Relaxed structures: P-3m1 PtSe2(0001) on Immm CsS(010)

7 cells of PtSe2(0001) on 2 of CsS(010), with [1-540] along [10-1]; the film is strained by +4.0% and +4.0% in the plane and −5.7% along its normal. The learned potential PET-MAD placed the film on the substrate, for up to three pairs of terminations. DFT then relaxed up to 6 Å on each side of the interface, with the rest of the substrate held and the rest of the film rigid, and the same atoms of each slab alone.

The interface (20 Cs, 21 Pt, 20 S and 42 Se atoms), relaxed in r2SCAN+rVV10:
103
Lattice="5.1318 8.8855 0 -5.1318 8.8855 0 0 0 44.8" pbc="T T F"
S -2.558 4.446 6.634
S -2.558 13.331 6.634
Cs 0.009 2.439 7.564
Cs 0.008 6.444 7.571
Cs 0.009 11.324 7.564
Cs 0.008 15.329 7.571
S -2.561 4.436 8.754
S -2.561 13.322 8.754
S 0.001 8.881 10.146
S 0.001 17.767 10.146
Cs -2.56 6.81 11.258
Cs 2.572 6.81 11.258
Cs -2.564 10.961 11.254
Cs 2.568 10.961 11.254
S 0 0 12.263
S 0 8.886 12.263
S -2.566 4.443 13.823
S 2.566 4.443 13.823
Cs 0 2.35 14.876
Cs 0 6.535 14.876
Cs 0 11.236 14.876
Cs 0 15.421 14.876
S -2.566 4.443 15.928
S 2.566 4.443 15.928
S 0 0 17.489
S 0 8.886 17.489
Cs -2.566 6.814 18.51
Cs 2.568 6.808 18.512
Cs -2.563 10.961 18.511
Cs 2.565 10.97 18.516
S -0.002 0.005 19.605
S 0.004 8.887 19.605
S -2.547 4.467 21.019
S -2.52 13.327 21.008
Cs -0.005 2.348 22.303
Cs 0.037 6.555 22.319
Cs 0.032 11.197 22.337
Cs 0.006 15.439 22.322
S -2.527 4.506 23.102
S -2.563 13.266 23.087
Se -0.105 4.537 25.572
Se -3.058 7.096 25.589
Se 0.618 8.382 25.602
Se 4.27 9.616 25.609
Se -2.316 10.884 25.598
Se 1.336 12.15 25.631
Se -1.566 14.732 25.619
Pt -1.584 2.861 26.838
Pt 2.082 4.131 26.824
Pt -0.85 6.661 26.813
Pt -3.785 9.203 26.848
Pt 2.811 7.937 26.859
Pt -0.127 10.475 26.869
Pt 0.613 14.281 26.857
Se 0.624 2.453 28.048
Se 1.343 6.235 28.039
Se -2.284 4.971 28.05
Se -1.611 8.757 28.062
Se 2.074 10.073 28.084
Se -0.843 12.588 28.064
Se -0.128 16.393 28.066
Se -0.117 4.543 30.498
Se -3.05 7.082 30.498
Se 0.616 8.352 30.498
Se 4.281 9.621 30.498
Se -2.317 10.89 30.498
Se 1.349 12.16 30.498
Se -1.583 14.698 30.498
Pt -1.585 2.853 31.723
Pt 2.08 4.122 31.723
Pt -0.852 6.661 31.723
Pt 2.813 7.93 31.723
Pt -3.785 9.2 31.723
Pt -0.119 10.469 31.723
Pt 0.614 14.277 31.723
Se 0.616 2.429 32.944
Se -2.317 4.968 32.944
Se 1.349 6.237 32.944
Se -1.583 8.776 32.944
Se 2.082 10.046 32.944
Se -0.85 12.584 32.944
Se -0.117 16.392 32.944
Se -0.113 4.535 35.563
Se -3.046 7.074 35.563
Se 0.62 8.343 35.563
Se 4.285 9.613 35.563
Se -2.313 10.882 35.563
Se 1.353 12.151 35.563
Se -1.58 14.69 35.563
Pt -1.579 2.843 36.776
Pt 2.086 4.112 36.776
Pt -0.846 6.651 36.776
Pt 2.819 7.921 36.776
Pt -3.779 9.19 36.776
Pt -0.113 10.459 36.776
Pt 0.62 14.267 36.776
Se 0.62 2.42 38
Se -2.312 4.958 38
Se 1.353 6.228 38
Se -1.579 8.766 38
Se 2.086 10.036 38
Se -0.846 12.574 38
Se -0.113 16.383 38

The strained slab of P-3m1 PtSe2(0001) alone (21 Pt and 42 Se atoms), relaxed in r2SCAN+rVV10:
63
Lattice="5.1318 8.8855 0 -5.1318 8.8855 0 0 0 25.6" pbc="T T F"
Se -0.111 4.56 6.562
Se -3.044 7.098 6.562
Se 0.622 8.368 6.562
Se 4.287 9.637 6.562
Se -2.311 10.907 6.562
Se 1.355 12.176 6.562
Se -1.578 14.715 6.562
Pt -1.579 2.867 7.796
Pt 2.086 4.136 7.796
Pt -0.846 6.675 7.797
Pt 2.819 7.944 7.797
Pt -3.778 9.214 7.797
Pt -0.113 10.483 7.797
Pt 0.62 14.291 7.796
Se 0.62 2.443 9.012
Se -2.313 4.982 9.012
Se 1.353 6.251 9.012
Se -1.579 8.79 9.012
Se 2.086 10.059 9.012
Se -0.846 12.598 9.012
Se -0.113 16.406 9.012
Se -0.114 4.557 11.576
Se -3.047 7.096 11.576
Se 0.619 8.365 11.576
Se 4.284 9.635 11.576
Se -2.314 10.904 11.576
Se 1.352 12.173 11.576
Se -1.581 14.712 11.576
Pt -1.582 2.866 12.801
Pt 2.083 4.136 12.801
Pt -0.849 6.674 12.801
Pt 2.816 7.944 12.801
Pt -3.782 9.213 12.801
Pt -0.116 10.482 12.801
Pt 0.617 14.291 12.801
Se 0.619 2.443 14.022
Se -2.314 4.982 14.022
Se 1.352 6.251 14.022
Se -1.581 8.79 14.022
Se 2.085 10.059 14.022
Se -0.848 12.598 14.022
Se -0.114 16.406 14.022
Se -0.111 4.549 16.641
Se -3.043 7.087 16.641
Se 0.623 8.357 16.641
Se 4.288 9.626 16.641
Se -2.31 10.896 16.641
Se 1.356 12.165 16.641
Se -1.577 14.704 16.641
Pt -1.577 2.857 17.855
Pt 2.089 4.126 17.855
Pt -0.843 6.665 17.855
Pt 2.822 7.934 17.855
Pt -3.776 9.204 17.855
Pt -0.11 10.473 17.855
Pt 0.623 14.281 17.855
Se 0.623 2.433 19.078
Se -2.309 4.972 19.078
Se 1.356 6.241 19.078
Se -1.576 8.78 19.078
Se 2.089 10.049 19.078
Se -0.843 12.588 19.078
Se -0.11 16.396 19.078
